Relaxed structures from a DFT study of these cases:
- bulk wurtzite AlN; stress-free
- bulk CsCl-type CoAl; stress-free
- a shorted capacitor of wurtzite AlN (0001) between CoAl(110) electrodes; 8 cation planes thick, CsCl-type CoAl strained to fit the film, abrupt single-domain model

They can include metastable forms, forms that only their symmetry keeps from distorting, and reference structures, such as a clean host or a free molecule. Many lattices were held, and may come from another functional. Learned potentials proposed many of the starting structures, and made any amorphous part.

A periodic stack of film and electrode (60 Al, 20 Co and 40 N atoms), relaxed in r2SCAN+rVV10 with its third lattice vector free:
120
Lattice="0 5.3705 0 -7.7517 2.6853 0 1.5794 -2.2294 30.5215" pbc="T T T"
Al -4.655 2.684 0.015
Al -6.176 5.389 0.04
Al -3.133 5.389 0.04
N 0.002 0.02 1.841
N -1.561 2.705 1.841
N -4.656 2.704 1.899
N -6.215 5.38 1.915
N -3.096 5.379 1.915
Al -1.542 0.917 2.463
Al -6.212 3.589 2.485
Al -3.099 3.588 2.485
Al -0.017 3.603 2.463
Al -4.655 6.279 2.486
N -1.549 0.914 4.359
N -6.209 3.591 4.373
N -3.103 3.59 4.373
N -0.012 3.6 4.359
N -4.656 6.279 4.374
Al -0.007 0.015 4.967
Al -4.656 2.699 4.967
Al -1.553 2.699 4.967
Al -6.211 5.386 4.957
Al -3.102 5.385 4.958
N -0.007 0.013 6.857
N -4.656 2.7 6.857
N -1.554 2.699 6.857
N -6.208 5.385 6.852
N -3.104 5.385 6.852
Al -4.656 6.278 7.449
Al -1.557 0.909 7.454
Al -6.207 3.595 7.451
Al -3.105 3.596 7.451
Al -0.004 3.594 7.454
N -1.556 0.909 9.345
N -6.207 3.595 9.343
N -3.105 3.595 9.343
N -0.004 3.594 9.345
N -4.655 6.278 9.342
Al -0.005 0.014 9.94
Al -4.656 2.699 9.936
Al -1.555 2.7 9.938
Al -6.205 5.384 9.94
Al -3.105 5.384 9.942
N -0.005 0.015 11.832
N -4.655 2.701 11.826
N -1.554 2.7 11.827
N -6.205 5.385 11.832
N -3.104 5.385 11.836
Al -1.553 0.914 12.428
Al -6.204 3.593 12.425
Al -3.105 3.59 12.425
Al -0.005 3.594 12.425
Al -4.656 6.285 12.426
N -4.654 0.919 14.319
N -1.552 0.918 14.32
N -6.204 3.593 14.316
N -3.104 3.587 14.316
N -0.004 3.593 14.316
Al -0.005 0.012 14.908
Al -4.656 2.71 14.934
Al -1.552 2.709 14.934
Al -6.203 5.383 14.904
Al -3.103 5.377 14.888
N -0.03 0.008 16.798
N -4.668 2.714 16.841
N -1.538 2.713 16.838
N -6.179 5.377 16.793
N -3.105 5.362 16.767
Al -4.623 0.908 17.355
Al -1.59 0.908 17.363
Al -6.256 3.597 17.475
Al -3.101 3.599 17.543
Al 0.048 3.596 17.466
Co -3.073 0.933 19.847
Al -5.002 2.304 19.827
Al -1.145 2.3 19.829
Al -1.136 -0.427 19.876
Co 0.802 0.943 19.902
Co 0.804 3.622 19.893
Al -5.007 4.939 19.879
Co -3.072 3.634 19.977
Al 0.804 -0.411 21.88
Co -5.012 0.934 21.939
Co -1.132 0.935 21.94
Al -3.072 2.263 21.891
Al 0.805 2.275 21.884
Al -3.071 4.974 21.908
Co -5.009 3.613 21.958
Co -1.135 3.613 21.956
Al -1.138 -0.41 23.949
Co 0.802 0.931 23.937
Co -3.072 3.614 23.948
Co 0.805 3.616 23.937
Al -5.006 4.959 23.949
Co -3.073 0.934 23.964
Al -5.008 2.272 23.952
Al -1.138 2.273 23.952
Al 0.802 -0.407 25.958
Co -5.01 0.931 25.985
Co -1.141 0.932 25.985
Al -3.076 2.293 26.011
Al 0.8 2.278 25.959
Co -4.998 3.618 25.952
Co -1.152 3.618 25.953
Al -3.075 4.968 26
Co 0.763 -1.729 27.906
Co 0.834 0.953 27.904
Al -1.105 -0.432 28.033
Co -3.078 0.983 28.016
Al -5.032 2.232 28.034
Al -1.12 2.231 28.035
Co -3.076 3.7 28.009
Al -5.052 4.935 28.033
N -0.018 -1.33 29.898
N -4.591 1.382 29.874
N -1.561 1.381 29.873
N -6.133 4.041 29.896
N -3.075 4.038 30.037
Al 1.55 -2.202 30.446
Al 0.051 0.484 30.445
